Relaxed structures from a DFT study of Sb on W's site at the coherent twin boundary on (112) in W (Im-3m)

They can include metastable forms and reference structures, such as a clean host or a free molecule. Learned potentials proposed many of the starting structures, and made any amorphous part.

A guest at one site (SbW167), relaxed in r2SCAN with the slip held:
168
Lattice="0 -8.9631 0 8.2331 4.4815 0 0 0 36.4246" pbc="T T T"
W 0.912 -6.722 1.202
W 3.659 -6.722 1.204
W 0.914 -2.241 1.204
W 3.657 -2.241 1.204
W 6.401 -2.241 1.202
W 6.402 2.241 1.205
W 0.001 -4.481 2.498
W 2.747 -4.482 2.496
W 5.492 -4.479 2.496
W 0.001 -0.001 2.498
W 2.747 0 2.496
W 5.492 -0.002 2.496
W 1.834 -6.722 3.786
W 1.836 -2.241 3.794
W 4.579 -2.241 3.795
W 7.323 -2.241 3.788
W 4.58 2.241 3.799
W 7.323 2.241 3.791
W 0.926 -4.475 5.071
W 3.675 -4.483 5.071
W 6.414 -4.482 5.083
W 0.926 -0.006 5.071
W 3.675 0.002 5.071
W 6.414 0.001 5.083
W 0.001 -6.722 6.353
W 2.752 -6.722 6.359
W 2.746 -2.241 6.382
W 5.481 -2.241 6.379
W 5.501 2.241 6.38
W 8.231 2.241 6.382
W 1.847 -4.454 7.627
W 4.579 -4.488 7.648
W 1.847 -0.027 7.627
W 4.579 0.007 7.648
W 7.313 -4.484 7.651
W 7.313 0.002 7.651
Sb 0.864 -6.722 9.022
W 3.702 -6.722 9.022
W 0.894 -2.241 9.022
W 3.649 -2.241 9.022
W 6.295 -2.241 9.022
W 6.398 2.241 9.022
W 1.847 -4.454 10.417
W 4.579 -4.488 10.397
W 7.313 -4.484 10.393
W 1.847 -0.027 10.417
W 4.579 0.007 10.397
W 7.313 0.002 10.393
W 0.001 -6.722 11.691
W 2.752 -6.722 11.685
W 2.746 -2.241 11.662
W 5.481 -2.241 11.666
W 5.501 2.241 11.665
W 8.231 2.241 11.662
W 0.926 -4.475 12.973
W 3.675 -4.483 12.973
W 6.414 -4.482 12.961
W 0.926 -0.006 12.973
W 3.675 0.002 12.973
W 6.414 0.001 12.961
W 4.579 -2.241 14.25
W 4.58 2.241 14.245
W 1.834 -6.722 14.259
W 1.836 -2.241 14.25
W 7.323 -2.241 14.256
W 7.323 2.241 14.254
W 0.001 -4.481 15.546
W 2.747 -4.482 15.549
W 5.492 -4.479 15.548
W 0.001 -0.001 15.546
W 2.747 0 15.549
W 5.492 -0.002 15.548
W 0.912 -6.722 16.843
W 3.659 -6.722 16.84
W 0.914 -2.241 16.841
W 3.657 -2.241 16.841
W 6.401 -2.241 16.842
W 6.402 2.241 16.839
W 1.827 -4.482 18.135
W 4.571 -4.482 18.136
W 7.315 -4.482 18.136
W 1.827 0 18.135
W 4.571 0 18.136
W 7.315 0 18.136
W 2.74 -6.722 19.43
W 2.74 -2.241 19.429
W 5.484 -2.241 19.429
W 8.229 -2.241 19.429
W 5.484 2.241 19.43
W 8.229 2.241 19.429
W 0.909 -4.481 20.724
W 3.654 -4.482 20.723
W 6.398 -4.482 20.724
W 0.909 0 20.724
W 3.654 0 20.723
W 6.398 0.001 20.724
W 1.822 -6.722 22.018
W 1.822 -2.241 22.018
W 4.567 -2.241 22.018
W 7.311 -2.241 22.019
W 4.566 2.241 22.018
W 7.31 2.241 22.019
W 2.735 -4.482 23.304
W 5.479 -4.482 23.304
W 8.223 -4.481 23.305
W 2.735 0 23.304
W 5.479 0 23.304
W 8.223 0 23.305
W 0.919 -6.722 24.604
W 3.663 -6.722 24.604
W 0.919 -2.241 24.603
W 3.663 -2.241 24.603
W 6.408 -2.241 24.603
W 6.408 2.241 24.603
W 1.829 -4.481 25.866
W 4.574 -4.482 25.865
W 7.318 -4.482 25.866
W 1.829 0 25.866
W 4.574 0 25.865
W 7.318 0 25.866
W 0.026 -6.722 27.235
W 2.771 -6.722 27.235
W 0.026 -2.241 27.235
W 2.77 -2.241 27.235
W 5.514 -2.241 27.235
W 5.514 2.241 27.235
W 1.829 -4.481 28.603
W 4.574 -4.482 28.604
W 7.318 -4.482 28.603
W 1.829 0 28.603
W 4.574 0 28.604
W 7.318 0 28.603
W 0.919 -6.722 29.866
W 3.663 -6.722 29.866
W 0.919 -2.241 29.866
W 3.663 -2.241 29.866
W 6.408 -2.241 29.866
W 6.408 2.241 29.866
W 2.735 -4.482 31.165
W 5.479 -4.482 31.165
W 8.223 -4.481 31.165
W 2.735 0 31.165
W 5.479 0 31.165
W 8.223 0 31.165
W 1.822 -6.722 32.451
W 1.822 -2.241 32.451
W 4.567 -2.241 32.451
W 7.311 -2.241 32.451
W 4.566 2.241 32.451
W 7.31 2.241 32.451
W 0.909 -4.481 33.746
W 3.654 -4.482 33.746
W 6.398 -4.482 33.745
W 0.909 0 33.746
W 3.654 0 33.746
W 6.398 0.001 33.745
W 2.74 -6.722 35.04
W 2.74 -2.241 35.04
W 5.484 -2.241 35.041
W 8.229 -2.241 35.04
W 5.484 2.241 35.039
W 8.229 2.241 35.041
W 1.827 -4.482 36.334
W 4.571 -4.482 36.334
W 7.315 -4.482 36.333
W 1.827 0 36.334
W 4.571 0 36.334
W 7.315 0 36.333

A guest at one site (SbW167), relaxed in r2SCAN with the slip held:
168
Lattice="0 -8.9631 0 8.2331 4.4815 0 0 0 36.4246" pbc="T T T"
W 0.913 -6.722 1.205
W 3.659 -6.723 1.203
W 0.913 -2.241 1.205
W 3.659 -2.24 1.203
W 6.406 -2.243 1.205
W 6.406 2.243 1.205
W 0.003 -4.482 2.495
W 2.748 -4.482 2.498
W 5.491 -4.482 2.499
W 0.005 0 2.496
W 2.748 0 2.489
W 5.487 0 2.508
W 1.838 -6.715 3.79
W 1.838 -2.248 3.79
W 4.588 -2.236 3.787
W 7.322 -2.237 3.793
W 4.588 2.236 3.787
W 7.322 2.237 3.793
W 0.909 0 5.046
W 0.92 -4.482 5.078
W 3.676 -4.482 5.074
W 6.404 -4.482 5.077
W 3.671 0 5.089
W 6.442 0 5.084
W 0.003 -6.739 6.397
W 2.769 -6.68 6.359
W 2.769 -2.283 6.359
W 0.003 -2.224 6.397
W 5.493 -2.239 6.379
W 5.493 2.239 6.379
W 1.844 -4.482 7.642
W 4.666 0 7.644
W 7.341 0 7.649
W 4.597 -4.482 7.652
W 7.252 -4.482 7.655
Sb 1.87 0 7.675
W 3.657 -6.711 9.026
W 3.657 -2.252 9.026
W 6.385 -2.235 9.042
W 6.385 2.235 9.042
W 0.878 -6.673 9.056
W 0.878 -2.29 9.056
W 1.818 -4.482 10.394
W 4.568 -4.482 10.387
W 7.315 -4.482 10.411
W 1.823 0 10.42
W 4.576 0 10.398
W 7.317 0 10.404
W 2.744 -6.718 11.67
W 2.744 -2.245 11.67
W 5.485 -2.24 11.667
W 8.223 -2.239 11.668
W 5.485 2.24 11.667
W 8.223 2.239 11.668
W 0.92 -4.482 12.963
W 3.661 -4.482 12.955
W 6.404 -4.482 12.965
W 0.921 0 12.957
W 3.663 0 12.96
W 6.406 0 12.967
W 1.834 -6.721 14.251
W 1.834 -2.242 14.251
W 4.578 -2.24 14.25
W 7.323 -2.243 14.25
W 4.578 2.24 14.25
W 7.323 2.243 14.25
W 0.002 -4.482 15.546
W 2.746 -4.482 15.544
W 5.489 -4.482 15.543
W 0.001 0 15.548
W 2.744 0 15.544
W 5.491 0 15.543
W 0.915 -6.722 16.84
W 3.66 -6.723 16.839
W 0.915 -2.241 16.84
W 3.66 -2.24 16.839
W 6.404 -2.24 16.841
W 6.404 2.24 16.841
W 1.831 -4.482 18.133
W 4.575 -4.482 18.133
W 7.319 -4.482 18.132
W 1.832 0 18.134
W 4.574 0 18.133
W 7.318 0 18.133
W 0.001 -6.722 19.428
W 2.745 -6.722 19.427
W 0.001 -2.241 19.428
W 2.745 -2.241 19.427
W 5.489 -2.241 19.427
W 5.489 2.241 19.427
W 0.915 -4.482 20.721
W 3.658 -4.482 20.721
W 6.403 -4.482 20.722
W 0.914 0 20.721
W 3.659 0 20.721
W 6.403 0 20.721
W 1.827 -6.722 22.017
W 1.827 -2.241 22.017
W 4.571 -2.241 22.017
W 7.316 -2.241 22.017
W 4.571 2.241 22.017
W 7.316 2.241 22.017
W 2.738 -4.482 23.303
W 5.483 -4.482 23.302
W 8.228 -4.482 23.303
W 2.738 0 23.302
W 5.483 0 23.303
W 8.227 0 23.303
W 0.921 -6.723 24.602
W 3.666 -6.722 24.602
W 0.921 -2.241 24.602
W 3.666 -2.241 24.602
W 6.41 -2.241 24.602
W 6.41 2.241 24.602
W 1.831 -4.482 25.865
W 4.575 -4.482 25.865
W 7.319 -4.482 25.864
W 1.831 0 25.865
W 4.574 0 25.865
W 7.32 0 25.865
W 0.019 -6.723 27.233
W 2.763 -6.722 27.233
W 0.019 -2.24 27.233
W 2.763 -2.241 27.233
W 5.509 -2.24 27.234
W 5.509 2.24 27.234
W 1.821 -4.482 28.603
W 4.566 -4.482 28.602
W 7.311 -4.482 28.602
W 1.821 0 28.604
W 4.567 0 28.602
W 7.311 0 28.604
W 0.913 -6.722 29.865
W 3.657 -6.722 29.865
W 0.913 -2.241 29.865
W 3.657 -2.241 29.865
W 6.401 -2.241 29.865
W 6.401 2.241 29.865
W 2.73 -4.482 31.165
W 5.474 -4.482 31.164
W 8.218 -4.482 31.165
W 2.73 0 31.164
W 5.473 0 31.165
W 8.218 0 31.165
W 1.818 -6.722 32.45
W 1.818 -2.241 32.45
W 7.307 -2.24 32.45
W 7.307 2.24 32.45
W 4.563 -2.241 32.451
W 4.563 2.241 32.451
W 0.906 -4.482 33.747
W 3.65 -4.482 33.746
W 6.396 -4.482 33.746
W 0.907 0 33.745
W 3.649 0 33.746
W 6.395 0 33.745
W 2.738 -6.723 35.041
W 2.738 -2.24 35.041
W 5.482 -2.24 35.039
W 8.227 -2.24 35.039
W 5.482 2.24 35.039
W 8.227 2.24 35.039
W 1.827 -4.482 36.333
W 4.57 -4.482 36.335
W 7.314 -4.482 36.333
W 1.825 0 36.337
W 4.572 0 36.335
W 7.312 0 36.336

A guest at one site (SbW167), relaxed in r2SCAN with the slip held:
168
Lattice="0 -8.9631 0 8.2331 4.4815 0 0 0 36.4246" pbc="T T T"
W 0.919 -6.722 1.192
W 3.656 -6.722 1.211
W 0.917 -2.241 1.204
W 3.66 -2.241 1.207
W 6.406 -2.241 1.206
W 6.404 2.241 1.202
W 0.007 -4.472 2.491
W 2.756 -4.486 2.489
W 5.487 -4.488 2.493
W 0.007 -0.009 2.491
W 2.756 0.005 2.489
W 5.487 0.006 2.493
W 7.307 -2.241 3.736
W 1.837 -6.722 3.799
W 1.842 -2.241 3.792
W 4.57 -2.241 3.794
W 4.598 2.241 3.8
W 7.313 2.241 3.791
W 3.671 -4.481 5.08
W 6.413 -4.476 5.09
W 0.943 -4.432 5.054
W 0.943 -0.049 5.054
W 3.671 0 5.08
W 6.413 -0.006 5.09
Sb 0.001 -6.722 6.4
W 2.803 -6.722 6.378
W 2.743 -2.241 6.396
W 5.431 -2.241 6.39
W 5.483 2.241 6.389
W 8.229 2.241 6.386
W 1.832 -4.486 7.645
W 1.832 0.004 7.645
W 4.574 -4.481 7.665
W 7.296 -4.53 7.687
W 4.574 -0.001 7.665
W 7.296 0.049 7.687
W 3.65 -6.722 9.038
W 0.911 -2.241 9.04
W 3.623 -2.241 9.029
W 6.36 -2.241 9.049
W 6.389 2.241 9.026
W 0.925 -6.722 9.067
W 1.837 -4.48 10.4
W 4.576 -4.487 10.402
W 7.325 -4.479 10.408
W 1.837 -0.001 10.4
W 4.576 0.005 10.402
W 7.325 -0.003 10.408
W 0.001 -6.722 11.67
W 2.743 -6.722 11.668
W 2.743 -2.241 11.666
W 5.492 -2.241 11.651
W 5.489 2.241 11.669
W 8.229 2.241 11.659
W 0.926 -4.482 12.965
W 3.671 -4.479 12.964
W 6.415 -4.48 12.964
W 0.926 0 12.965
W 3.671 -0.002 12.964
W 6.415 -0.002 12.964
W 1.835 -2.241 14.25
W 7.324 -2.241 14.249
W 1.836 -6.722 14.25
W 4.58 -2.241 14.252
W 4.579 2.241 14.251
W 7.325 2.241 14.25
W 0.003 -4.481 15.547
W 2.748 -4.482 15.546
W 5.492 -4.482 15.545
W 0.003 0 15.547
W 2.748 0 15.546
W 5.492 0 15.545
W 0.915 -6.722 16.839
W 3.66 -6.722 16.84
W 0.916 -2.241 16.839
W 3.66 -2.241 16.838
W 6.404 -2.241 16.84
W 6.404 2.241 16.84
W 1.829 -4.481 18.133
W 4.574 -4.481 18.133
W 7.318 -4.481 18.133
W 1.829 0 18.133
W 4.574 0 18.133
W 7.318 0 18.133
W 2.742 -6.722 19.427
W 2.742 -2.241 19.428
W 5.486 -2.241 19.427
W 8.231 -2.241 19.427
W 5.487 2.241 19.427
W 8.231 2.241 19.427
W 0.911 -4.482 20.721
W 3.655 -4.482 20.722
W 6.399 -4.482 20.721
W 0.911 0 20.721
W 3.655 0 20.722
W 6.399 0 20.721
W 1.822 -6.722 22.016
W 1.823 -2.241 22.016
W 4.567 -2.241 22.016
W 7.312 -2.241 22.017
W 4.567 2.241 22.016
W 7.311 2.241 22.016
W 2.734 -4.482 23.302
W 5.479 -4.482 23.302
W 8.223 -4.482 23.302
W 2.734 0 23.302
W 5.479 0 23.302
W 8.223 0 23.302
W 0.917 -6.722 24.601
W 3.661 -6.722 24.601
W 0.916 -2.241 24.601
W 3.661 -2.241 24.601
W 6.405 -2.241 24.601
W 6.405 2.241 24.602
W 1.826 -4.481 25.864
W 4.57 -4.482 25.864
W 7.314 -4.481 25.864
W 1.826 0 25.864
W 4.57 0 25.864
W 7.314 0 25.864
W 0.016 -6.722 27.232
W 2.761 -6.722 27.233
W 0.017 -2.241 27.233
W 2.761 -2.241 27.232
W 5.506 -2.241 27.234
W 5.505 2.241 27.233
W 1.826 -4.482 28.6
W 4.571 -4.482 28.602
W 7.314 -4.482 28.602
W 1.826 0.001 28.6
W 4.571 0 28.602
W 7.314 0 28.602
W 0.918 -6.722 29.865
W 3.661 -6.722 29.865
W 0.917 -2.241 29.864
W 3.661 -2.241 29.865
W 6.406 -2.241 29.865
W 6.406 2.241 29.864
W 2.736 -4.481 31.164
W 5.479 -4.482 31.163
W 8.224 -4.482 31.162
W 2.736 0 31.164
W 5.479 0.001 31.163
W 8.224 0.001 31.162
W 1.822 -6.722 32.449
W 1.822 -2.241 32.45
W 7.312 -2.241 32.447
W 4.568 2.241 32.449
W 7.312 2.241 32.45
W 4.568 -2.241 32.45
W 0.912 -4.482 33.745
W 3.655 -4.482 33.744
W 6.401 -4.482 33.743
W 0.912 0.001 33.745
W 3.655 0 33.744
W 6.401 0.001 33.743
W 2.746 -6.722 35.04
W 0 -2.241 35.039
W 2.743 -2.241 35.039
W 5.487 -2.241 35.036
W 8.23 -2.241 35.042
W 5.486 2.241 35.041
W 1.832 -4.483 36.332
W 4.578 -4.479 36.333
W 7.319 -4.482 36.333
W 1.832 0.001 36.332
W 4.578 -0.002 36.333
W 7.319 0 36.333

A guest at one site (SbW167), relaxed in r2SCAN with the slip held:
168
Lattice="0 -8.9631 0 8.2331 4.4815 0 0 0 36.4246" pbc="T T T"
Sb 0.917 -6.722 1.212
W 3.719 -6.722 1.211
W 0.916 -2.241 1.212
W 3.668 -2.241 1.215
W 6.348 -2.241 1.212
W 6.397 2.241 1.206
W 2.749 -4.486 2.509
W 5.492 -4.481 2.516
W 2.749 0.005 2.509
W 5.492 0 2.516
W 8.215 0.05 2.534
W 8.215 4.432 2.534
W 1.845 -2.241 3.812
W 4.561 -2.241 3.805
W 7.325 -2.241 3.809
W 4.59 2.241 3.813
W 7.32 2.241 3.81
W 1.852 -6.722 3.861
W 0.922 -4.474 5.102
W 3.672 -4.475 5.101
W 6.407 -4.478 5.103
W 0.922 -0.007 5.102
W 3.672 -0.006 5.101
W 6.407 -0.004 5.103
W 2.741 -6.722 6.397
W 2.744 -2.241 6.397
W 5.493 -2.241 6.388
W 8.226 -2.241 6.406
W 5.488 2.241 6.392
W 8.231 2.241 6.394
W 1.833 -4.481 7.659
W 4.575 -4.483 7.658
W 7.32 -4.481 7.662
W 1.833 -0.001 7.659
W 4.575 0.002 7.658
W 7.32 0 7.662
W 0.901 -6.722 9.028
W 3.648 -6.722 9.029
W 0.901 -2.241 9.03
W 3.647 -2.241 9.026
W 6.389 -2.241 9.027
W 6.391 2.241 9.029
W 1.835 -4.48 10.398
W 4.58 -4.481 10.399
W 7.324 -4.481 10.399
W 1.835 -0.001 10.398
W 4.58 0 10.399
W 7.324 -0.001 10.399
W 2.743 -6.722 11.661
W 2.743 -2.241 11.661
W 5.487 -2.241 11.661
W 8.232 -2.241 11.662
W 5.488 2.241 11.661
W 8.232 2.241 11.661
W 0.926 -4.481 12.96
W 3.67 -4.481 12.96
W 6.414 -4.481 12.961
W 0.926 0 12.96
W 3.67 0 12.96
W 6.414 0 12.961
W 1.837 -6.722 14.246
W 1.837 -2.241 14.246
W 4.581 -2.241 14.246
W 7.325 -2.241 14.246
W 4.581 2.241 14.246
W 7.325 2.241 14.246
W 0.004 -4.482 15.541
W 2.748 -4.481 15.541
W 5.493 -4.481 15.541
W 0.004 0 15.541
W 2.748 0 15.541
W 5.493 0 15.541
W 0.917 -6.722 16.835
W 3.661 -6.722 16.835
W 0.916 -2.241 16.835
W 3.66 -2.241 16.835
W 6.405 -2.241 16.835
W 6.405 2.241 16.835
W 1.83 -4.482 18.129
W 4.574 -4.482 18.129
W 7.319 -4.481 18.129
W 1.83 0 18.129
W 4.574 0 18.129
W 7.319 0 18.129
W 2.743 -6.722 19.423
W -0.001 -2.241 19.423
W 2.744 -2.241 19.423
W 5.488 -2.241 19.423
W 8.232 -2.241 19.423
W 5.488 2.241 19.423
W 0.911 -4.481 20.717
W 3.656 -4.481 20.717
W 6.4 -4.482 20.717
W 0.911 0 20.717
W 3.656 0 20.717
W 6.4 0 20.717
W 1.823 -6.722 22.012
W 1.823 -2.241 22.012
W 4.567 -2.241 22.012
W 7.312 -2.241 22.012
W 4.567 2.241 22.012
W 7.311 2.241 22.012
W 2.734 -4.482 23.298
W 5.478 -4.481 23.297
W 8.222 -4.481 23.298
W 2.734 0 23.298
W 5.478 0 23.297
W 8.222 0 23.298
W 0.915 -6.722 24.597
W 3.66 -6.722 24.596
W 0.915 -2.241 24.597
W 3.66 -2.241 24.596
W 6.404 -2.241 24.598
W 6.404 2.241 24.597
W 1.823 -4.481 25.86
W 4.567 -4.482 25.859
W 7.312 -4.482 25.86
W 1.823 0 25.86
W 4.567 0 25.859
W 7.312 0.001 25.86
W 0.014 -6.722 27.23
W 2.756 -6.722 27.228
W 0.013 -2.241 27.231
W 2.758 -2.241 27.23
W 5.503 -2.241 27.229
W 5.501 2.241 27.229
W 1.824 -4.482 28.599
W 4.569 -4.482 28.596
W 7.314 -4.482 28.598
W 1.824 0 28.599
W 4.569 0.001 28.596
W 7.314 0.001 28.598
W 0.914 -6.722 29.863
W 3.662 -6.722 29.863
W 0.917 -2.241 29.863
W 3.661 -2.241 29.862
W 6.403 -2.241 29.86
W 6.404 2.241 29.865
W 2.737 -4.483 31.16
W 5.482 -4.48 31.162
W 8.224 -4.482 31.162
W 2.737 0.001 31.16
W 5.482 -0.002 31.162
W 8.224 0 31.162
W 1.827 -6.722 32.439
W 7.312 -2.241 32.448
W 7.312 2.241 32.447
W 1.825 -2.241 32.45
W 4.566 -2.241 32.451
W 4.563 2.241 32.456
W 0.915 -4.474 33.739
W 3.663 -4.486 33.737
W 6.397 -4.488 33.739
W 0.915 -0.007 33.739
W 3.663 0.004 33.737
W 6.397 0.006 33.739
W 2.743 -6.722 35.043
W 2.747 -2.241 35.04
W 5.477 -2.241 35.037
W 8.215 -2.241 34.99
W 5.507 2.241 35.044
W 8.223 2.241 35.037
W 4.575 -4.481 36.332
W 7.318 -4.477 36.34
W 1.851 -4.432 36.312
W 1.851 -0.049 36.312
W 4.575 0 36.332
W 7.318 -0.005 36.34

A guest at one site (SbW167), relaxed in r2SCAN with the slip held:
168
Lattice="0 -8.9631 0 8.2331 4.4815 0 0 0 36.4246" pbc="T T T"
W 0.894 -6.672 1.24
W 3.661 -6.727 1.213
W 0.894 -2.291 1.24
W 3.661 -2.236 1.213
W 6.403 -2.24 1.22
W 6.403 2.24 1.22
W -0.001 -4.482 2.513
W 2.757 -4.482 2.516
W 5.473 -4.482 2.509
W 0.003 0 2.51
W 5.502 0 2.516
W 2.763 0 2.563
W 1.832 -6.716 3.815
W 1.832 -2.247 3.815
W 4.583 -2.246 3.814
W 7.317 -2.244 3.816
W 4.583 2.246 3.814
W 7.317 2.244 3.816
W 0.923 -4.482 5.094
W 3.668 -4.482 5.097
W 6.417 -4.482 5.089
W 0.92 0 5.105
W 3.671 0 5.096
W 6.415 0 5.093
W 2.741 -6.722 6.395
W 2.741 -2.241 6.395
W 5.484 -2.24 6.396
W 8.229 -2.242 6.398
W 5.484 2.24 6.396
W 8.229 2.242 6.398
W 1.832 -4.482 7.659
W 4.579 -4.482 7.657
W 7.321 -4.482 7.659
W 1.838 0 7.654
W 4.577 0 7.662
W 7.321 0 7.66
W 0.903 -6.723 9.028
W 3.646 -6.721 9.03
W 0.903 -2.24 9.028
W 3.646 -2.242 9.03
W 6.391 -2.241 9.029
W 6.391 2.241 9.029
W 1.838 -4.482 10.399
W 4.581 -4.482 10.398
W 7.325 -4.482 10.398
W 1.837 0 10.398
W 4.582 0 10.398
W 7.328 0 10.398
W 0 -6.722 11.661
W 2.745 -6.723 11.661
W 0 -2.241 11.661
W 2.745 -2.24 11.661
W 5.49 -2.241 11.661
W 5.49 2.241 11.661
W 0.927 -4.482 12.96
W 3.671 -4.482 12.96
W 6.416 -4.482 12.96
W 0.927 0 12.96
W 3.671 0 12.96
W 6.416 0 12.96
W 1.837 -6.722 14.246
W 1.837 -2.241 14.246
W 4.582 -2.241 14.246
W 7.326 -2.241 14.246
W 4.582 2.241 14.246
W 7.326 2.241 14.246
W 0.005 -4.482 15.541
W 2.749 -4.482 15.541
W 5.493 -4.482 15.541
W 0.004 0 15.541
W 2.749 0 15.541
W 5.493 0 15.541
W 0.917 -6.722 16.835
W 3.661 -6.722 16.835
W 0.917 -2.241 16.835
W 3.661 -2.241 16.835
W 6.405 -2.241 16.835
W 6.405 2.241 16.835
W 1.83 -4.482 18.128
W 4.574 -4.482 18.128
W 7.318 -4.482 18.129
W 1.83 0 18.128
W 4.574 0 18.128
W 7.318 0 18.129
W 2.743 -6.722 19.422
W 2.743 -2.241 19.422
W 5.487 -2.241 19.422
W 8.231 -2.241 19.422
W 5.487 2.241 19.422
W 8.231 2.241 19.422
W 0.91 -4.482 20.716
W 3.655 -4.482 20.716
W 6.399 -4.482 20.716
W 0.91 0 20.716
W 3.655 0 20.716
W 6.399 0 20.716
W 1.822 -6.722 22.011
W 1.822 -2.241 22.011
W 4.566 -2.241 22.011
W 7.31 -2.241 22.011
W 4.566 2.241 22.011
W 7.31 2.241 22.011
W 2.732 -4.482 23.297
W 5.476 -4.482 23.297
W 8.221 -4.482 23.297
W 2.732 0 23.297
W 5.477 0 23.297
W 8.221 0 23.297
W 0.914 -6.723 24.596
W 3.659 -6.722 24.596
W 0.914 -2.24 24.596
W 3.659 -2.241 24.596
W 6.403 -2.241 24.596
W 6.403 2.241 24.596
W 1.821 -4.482 25.858
W 4.565 -4.482 25.859
W 7.31 -4.482 25.859
W 1.822 0 25.859
W 4.567 0 25.859
W 7.311 0 25.859
W 0.013 -6.721 27.227
W 2.757 -6.723 27.229
W 0.013 -2.242 27.227
W 2.757 -2.24 27.229
W 5.501 -2.24 27.228
W 5.501 2.24 27.228
W 1.827 -4.482 28.598
W 4.571 -4.482 28.597
W 7.315 -4.482 28.595
W 1.821 0 28.603
W 4.572 0 28.598
W 7.313 0 28.6
W 0.918 -6.722 29.862
W 3.663 -6.723 29.859
W 0.918 -2.241 29.862
W 3.663 -2.24 29.859
W 6.408 -2.241 29.861
W 6.408 2.241 29.861
W 2.736 -4.482 31.163
W 5.478 -4.482 31.164
W 8.221 -4.482 31.161
W 2.739 0 31.152
W 5.475 0 31.168
W 8.224 0 31.16
W 1.827 -6.716 32.442
W 1.827 -2.247 32.442
W 4.575 -2.237 32.441
W 7.309 -2.236 32.443
W 4.575 2.237 32.441
W 7.309 2.236 32.443
W 0.902 -4.482 33.741
W 3.66 -4.482 33.744
W 6.391 -4.482 33.741
W 0.897 0 33.694
W 3.656 0 33.747
W 6.419 0 33.748
W 2.765 -6.672 35.017
W 2.765 -2.291 35.017
W 5.489 -2.241 35.037
W 8.231 -2.245 35.044
W 5.489 2.241 35.037
W 8.231 2.245 35.044
W 1.83 -4.482 36.341
W 4.581 -4.482 36.345
W 7.261 -4.482 36.342
Sb 1.83 0 36.341
W 4.631 0 36.339
W 7.311 0 36.337
